Relaxed structures: Pm-3m VTc(111) on Pnnm NiSb2(010)

5 cells of VTc(111) on 4 of NiSb2(010), with [1-21] along [001]; the film is strained by +4.6% and −2.6% in the plane and −0.6% along its normal. The learned potential PET-MAD placed the film on the substrate, for up to three pairs of terminations. DFT then relaxed up to 6 Å on each side of the interface, with the rest of the substrate held and the rest of the film rigid, and the same atoms of each slab alone.

The interface (16 Ni, 32 Sb, 35 Tc and 35 V atoms), relaxed in r2SCAN+rVV10:
118
Lattice="-7.6959 0 0 -3.848 -10.344 0 0 0 38.4" pbc="T T F"
Sb -7.698 -6.626 7.407
Sb -3.85 -6.626 7.407
Sb -7.698 -1.454 7.407
Sb -3.85 -1.454 7.407
Ni -9.622 -7.808 8.513
Ni -5.774 -7.808 8.513
Ni -5.774 -2.636 8.513
Ni -1.926 -2.636 8.513
Sb -7.696 -9.377 9.039
Sb -3.848 -9.377 9.039
Sb -7.696 -4.205 9.039
Sb -3.848 -4.205 9.039
Sb -9.621 -6.601 10.636
Sb -5.773 -6.601 10.636
Sb -5.773 -1.429 10.636
Sb -1.925 -1.429 10.636
Ni -7.697 -10.338 11.481
Ni -3.849 -10.338 11.481
Ni -7.697 -5.167 11.481
Ni -3.849 -5.167 11.481
Sb -9.62 -8.895 12.355
Sb -5.772 -8.895 12.355
Sb -5.772 -3.723 12.355
Sb -1.924 -3.723 12.355
Sb -7.739 -1.101 13.743
Sb -7.649 -6.227 13.79
Sb -3.893 -6.243 13.757
Sb -3.768 -1.063 13.758
Ni -5.769 -7.733 14.51
Ni -9.613 -7.73 14.576
Ni -5.766 -2.57 14.579
Ni -1.916 -2.629 14.616
Sb -3.923 -9.077 15.526
Sb -7.595 -9.065 15.614
Sb -3.889 -3.991 15.571
Sb -7.647 -4.003 15.712
Sb -5.726 -0.982 16.415
Sb -9.621 -6.419 16.673
Sb -1.857 -1.386 16.791
Ni -11.489 -10.329 17.686
Ni -3.563 -4.96 17.841
Ni -3.81 -0.11 17.797
Ni -8.028 -5.076 18.084
Sb -5.768 -5.574 19.015
Sb -9.729 -7.799 19.122
Sb -1.942 -3.392 19.069
Sb -5.765 -9.598 19.162
Sb -5.894 -1.51 19.196
Tc -7.239 -7.624 20.212
Tc -3.311 -5.602 20.237
Tc -3.372 -1.408 20.246
Tc -11.053 -9.759 20.297
Tc -7.208 -3.569 20.275
V -8.493 -9.731 20.918
V -4.61 -7.628 20.938
V -8.505 -5.604 20.921
V -4.624 -3.52 20.909
V -0.795 -1.48 20.964
Tc -5.915 -9.718 21.921
Tc -9.76 -7.67 21.927
Tc -5.882 -5.602 21.875
Tc -2.074 -3.53 21.893
Tc -5.909 -1.47 21.95
V -11.028 -9.732 22.746
V -7.175 -7.656 22.674
V -3.322 -5.591 22.725
V -7.175 -3.546 22.714
V -3.332 -1.452 22.709
Tc -8.443 -9.731 23.569
Tc -4.604 -7.659 23.571
Tc -8.439 -5.593 23.568
Tc -4.6 -3.536 23.561
Tc -0.756 -1.462 23.566
V -5.874 -9.726 24.42
V -9.703 -7.666 24.423
V -5.867 -5.6 24.416
V -2.015 -3.526 24.425
V -5.866 -1.463 24.426
Tc -10.984 -9.733 25.285
Tc -7.134 -7.662 25.283
Tc -3.284 -5.597 25.28
Tc -7.133 -3.528 25.286
Tc -3.286 -1.462 25.283
V -8.409 -9.736 26.152
V -4.561 -7.667 26.152
V -8.409 -5.599 26.152
V -4.561 -3.53 26.152
V -0.713 -1.461 26.152
Tc -5.811 -9.736 27.015
Tc -9.659 -7.667 27.015
Tc -5.811 -5.599 27.015
Tc -1.963 -3.53 27.015
Tc -5.811 -1.461 27.015
V -10.923 -9.736 27.841
V -7.075 -7.667 27.841
V -3.227 -5.599 27.841
V -7.075 -3.53 27.841
V -3.227 -1.461 27.841
Tc -8.351 -9.736 28.721
Tc -4.503 -7.668 28.721
Tc -8.351 -5.599 28.721
Tc -4.503 -3.53 28.721
Tc -0.655 -1.461 28.721
V -5.787 -9.737 29.64
V -9.635 -7.668 29.64
V -5.787 -5.599 29.64
V -1.939 -3.531 29.64
V -5.787 -1.462 29.64
Tc -10.885 -9.736 30.33
Tc -7.037 -7.667 30.33
Tc -3.189 -5.598 30.33
Tc -7.037 -3.529 30.33
Tc -3.189 -1.46 30.33
V -8.307 -9.735 31.062
V -4.46 -7.666 31.062
V -8.307 -5.597 31.062
V -4.46 -3.528 31.062
V -0.612 -1.459 31.062

The strained slab of Pm-3m VTc(111) alone (35 Tc and 35 V atoms), relaxed in r2SCAN+rVV10:
70
Lattice="-7.6959 0 0 -3.848 -10.344 0 0 0 24" pbc="T T F"
Tc -11.075 -9.747 6.618
Tc -7.227 -7.679 6.618
Tc -3.379 -5.61 6.618
Tc -7.227 -3.541 6.618
Tc -3.379 -1.472 6.618
V -8.47 -9.746 7.34
V -4.622 -7.677 7.34
V -8.47 -5.608 7.34
V -4.622 -3.539 7.34
V -0.774 -1.471 7.34
Tc -5.902 -9.745 8.101
Tc -9.75 -7.676 8.101
Tc -5.902 -5.607 8.101
Tc -2.054 -3.538 8.101
Tc -5.902 -1.47 8.101
V -11.011 -9.743 8.929
V -7.163 -7.674 8.929
V -3.315 -5.605 8.929
V -7.163 -3.536 8.929
V -3.315 -1.468 8.929
Tc -8.442 -9.744 9.821
Tc -4.594 -7.675 9.821
Tc -8.442 -5.607 9.821
Tc -4.594 -3.538 9.821
Tc -0.746 -1.469 9.821
V -5.851 -9.739 10.688
V -9.699 -7.67 10.688
V -5.851 -5.601 10.688
V -2.003 -3.532 10.688
V -5.851 -1.464 10.688
Tc -10.966 -9.74 11.549
Tc -7.118 -7.671 11.549
Tc -3.27 -5.602 11.549
Tc -7.118 -3.533 11.549
Tc -3.27 -1.464 11.549
V -8.393 -9.745 12.42
V -4.545 -7.676 12.42
V -8.393 -5.607 12.42
V -4.545 -3.538 12.42
V -0.697 -1.469 12.42
Tc -5.795 -9.745 13.283
Tc -9.643 -7.676 13.283
Tc -5.795 -5.607 13.283
Tc -1.947 -3.538 13.283
Tc -5.795 -1.469 13.283
V -10.907 -9.745 14.109
V -7.059 -7.676 14.109
V -3.211 -5.607 14.109
V -7.059 -3.538 14.109
V -3.211 -1.469 14.109
Tc -8.335 -9.745 14.989
Tc -4.487 -7.676 14.989
Tc -8.335 -5.607 14.989
Tc -4.487 -3.539 14.989
Tc -0.639 -1.47 14.989
V -5.77 -9.745 15.908
V -9.618 -7.677 15.908
V -5.77 -5.608 15.908
V -1.923 -3.539 15.908
V -5.77 -1.47 15.908
Tc -10.868 -9.744 16.598
Tc -7.02 -7.675 16.598
Tc -3.172 -5.606 16.598
Tc -7.02 -3.538 16.598
Tc -3.172 -1.469 16.598
V -8.291 -9.743 17.33
V -4.443 -7.674 17.33
V -8.291 -5.605 17.33
V -4.443 -3.537 17.33
V -0.595 -1.468 17.33

The interface (16 Ni, 32 Sb, 35 Tc and 35 V atoms), relaxed in r2SCAN+rVV10:
118
Lattice="-7.6959 0 0 -3.848 -10.344 0 0 0 38.4" pbc="T T F"
Sb -7.698 -6.626 7.529
Sb -3.85 -6.626 7.529
Sb -7.698 -1.454 7.529
Sb -3.85 -1.454 7.529
Ni -9.622 -7.808 8.635
Ni -5.774 -7.808 8.635
Ni -5.774 -2.636 8.635
Ni -1.926 -2.636 8.635
Sb -7.696 -9.377 9.161
Sb -3.848 -9.377 9.161
Sb -7.696 -4.205 9.161
Sb -3.848 -4.205 9.161
Sb -9.621 -6.601 10.758
Sb -5.773 -6.601 10.758
Sb -5.773 -1.429 10.758
Sb -1.925 -1.429 10.758
Ni -7.697 -10.338 11.603
Ni -3.849 -10.338 11.603
Ni -7.697 -5.167 11.603
Ni -3.849 -5.167 11.603
Sb -9.62 -8.895 12.477
Sb -5.772 -8.895 12.477
Sb -5.772 -3.723 12.477
Sb -1.924 -3.723 12.477
Sb -7.71 -6.338 13.823
Sb -3.792 -6.284 13.867
Sb -7.678 -1.054 13.887
Sb -3.846 -1.087 13.86
Ni -5.737 -7.75 14.711
Ni -5.757 -2.566 14.691
Ni -1.896 -2.531 14.719
Ni -9.611 -7.731 14.799
Sb -7.657 -4.018 15.46
Sb -7.681 -9.147 15.62
Sb -3.798 -3.995 15.628
Sb -3.803 -9.163 15.709
Sb -5.601 -6.414 16.794
Sb -5.815 -1.429 16.923
Sb -1.889 -1.335 16.983
Sb -9.557 -6.742 17.39
Ni -7.53 -5.204 17.666
Ni -3.817 -0.052 17.763
Ni -3.896 -10.34 17.978
Ni -3.738 -5.094 17.985
Sb -1.592 -3.759 18.44
Sb -5.886 -8.129 19.048
Sb -5.769 -3.738 18.964
Sb -9.557 -9.694 19.166
V -3.282 -7.545 19.917
V -7.412 -5.749 20.079
V -7.353 -1.566 20.069
V -7.117 -10.165 20.164
V -3.415 -3.705 20.271
Tc -4.6 -9.895 20.809
Tc -4.7 -5.749 20.819
Tc -8.48 -7.796 20.887
Tc -4.722 -1.657 20.908
Tc -8.531 -3.666 20.975
V -9.79 -9.877 21.833
V -5.93 -7.804 21.788
V -9.775 -5.759 21.758
V -5.978 -3.69 21.782
V -2.045 -1.627 21.753
Tc -3.349 -7.798 22.536
Tc -7.175 -9.907 22.595
Tc -7.205 -5.75 22.597
Tc -3.368 -3.692 22.628
Tc -7.218 -1.596 22.591
V -8.468 -7.809 23.442
V -4.623 -9.878 23.457
V -4.627 -5.751 23.462
V -8.475 -3.677 23.523
V -4.619 -1.616 23.458
Tc -9.728 -9.874 24.302
Tc -5.878 -7.818 24.294
Tc -9.735 -5.753 24.303
Tc -5.894 -3.677 24.312
Tc -2.036 -1.608 24.313
V -7.159 -9.883 25.163
V -3.307 -7.813 25.152
V -7.154 -5.754 25.163
V -3.32 -3.679 25.179
V -7.156 -1.603 25.167
Tc -4.572 -9.888 26.038
Tc -8.421 -7.819 26.038
Tc -4.572 -5.751 26.038
Tc -8.421 -3.682 26.038
Tc -4.572 -1.613 26.038
V -9.678 -9.889 26.901
V -5.83 -7.82 26.901
V -9.677 -5.751 26.901
V -5.83 -3.682 26.901
V -1.982 -1.613 26.901
Tc -7.093 -9.888 27.743
Tc -3.245 -7.819 27.743
Tc -7.093 -5.751 27.743
Tc -3.245 -3.682 27.743
Tc -7.093 -1.613 27.743
V -4.516 -9.887 28.639
V -8.364 -7.819 28.639
V -4.516 -5.75 28.639
V -8.364 -3.681 28.639
V -4.516 -1.612 28.639
Tc -9.625 -9.889 29.471
Tc -5.777 -7.82 29.471
Tc -9.625 -5.751 29.471
Tc -5.777 -3.682 29.471
Tc -1.929 -1.613 29.471
V -7.048 -9.89 30.229
V -3.2 -7.821 30.229
V -7.048 -5.752 30.229
V -3.2 -3.683 30.229
V -7.048 -1.615 30.229
Tc -4.437 -9.892 30.95
Tc -8.285 -7.823 30.95
Tc -4.437 -5.754 30.95
Tc -8.285 -3.686 30.95
Tc -4.437 -1.617 30.95

The strained slab of Pm-3m VTc(111) alone (35 Tc and 35 V atoms), relaxed in r2SCAN+rVV10:
70
Lattice="-7.6959 0 0 -3.848 -10.344 0 0 0 24" pbc="T T F"
V -7.194 -9.86 6.619
V -3.346 -7.791 6.619
V -7.194 -5.723 6.619
V -3.346 -3.654 6.619
V -7.194 -1.585 6.619
Tc -4.62 -9.862 7.336
Tc -8.468 -7.793 7.336
Tc -4.62 -5.724 7.336
Tc -8.468 -3.655 7.336
Tc -4.62 -1.587 7.336
V -9.723 -9.863 8.046
V -5.875 -7.794 8.046
V -9.723 -5.725 8.046
V -5.875 -3.656 8.046
V -2.027 -1.588 8.046
Tc -7.16 -9.867 8.963
Tc -3.312 -7.798 8.963
Tc -7.16 -5.729 8.963
Tc -3.312 -3.66 8.963
Tc -7.16 -1.591 8.963
V -4.602 -9.87 9.829
V -8.45 -7.802 9.829
V -4.602 -5.733 9.829
V -8.45 -3.664 9.829
V -4.602 -1.595 9.829
Tc -9.704 -9.867 10.687
Tc -5.856 -7.798 10.687
Tc -9.704 -5.729 10.687
Tc -5.856 -3.661 10.687
Tc -2.008 -1.592 10.687
V -7.123 -9.87 11.548
V -3.275 -7.801 11.548
V -7.123 -5.732 11.548
V -3.275 -3.663 11.548
V -7.123 -1.594 11.548
Tc -4.544 -9.874 12.419
Tc -8.392 -7.805 12.419
Tc -4.544 -5.736 12.419
Tc -8.392 -3.667 12.419
Tc -4.544 -1.599 12.419
V -9.649 -9.874 13.282
V -5.801 -7.805 13.282
V -9.649 -5.737 13.282
V -5.801 -3.668 13.282
V -1.953 -1.599 13.282
Tc -7.065 -9.874 14.123
Tc -3.217 -7.805 14.123
Tc -7.065 -5.736 14.123
Tc -3.217 -3.667 14.123
Tc -7.065 -1.599 14.123
V -4.488 -9.873 15.02
V -8.336 -7.804 15.02
V -4.488 -5.735 15.02
V -8.336 -3.667 15.02
V -4.488 -1.598 15.02
Tc -9.597 -9.874 15.852
Tc -5.749 -7.805 15.852
Tc -9.597 -5.737 15.852
Tc -5.749 -3.668 15.852
Tc -1.901 -1.599 15.852
V -7.02 -9.875 16.609
V -3.172 -7.806 16.609
V -7.02 -5.738 16.609
V -3.172 -3.669 16.609
V -7.02 -1.6 16.609
Tc -4.409 -9.877 17.331
Tc -8.257 -7.809 17.331
Tc -4.409 -5.74 17.331
Tc -8.257 -3.671 17.331
Tc -4.409 -1.602 17.331
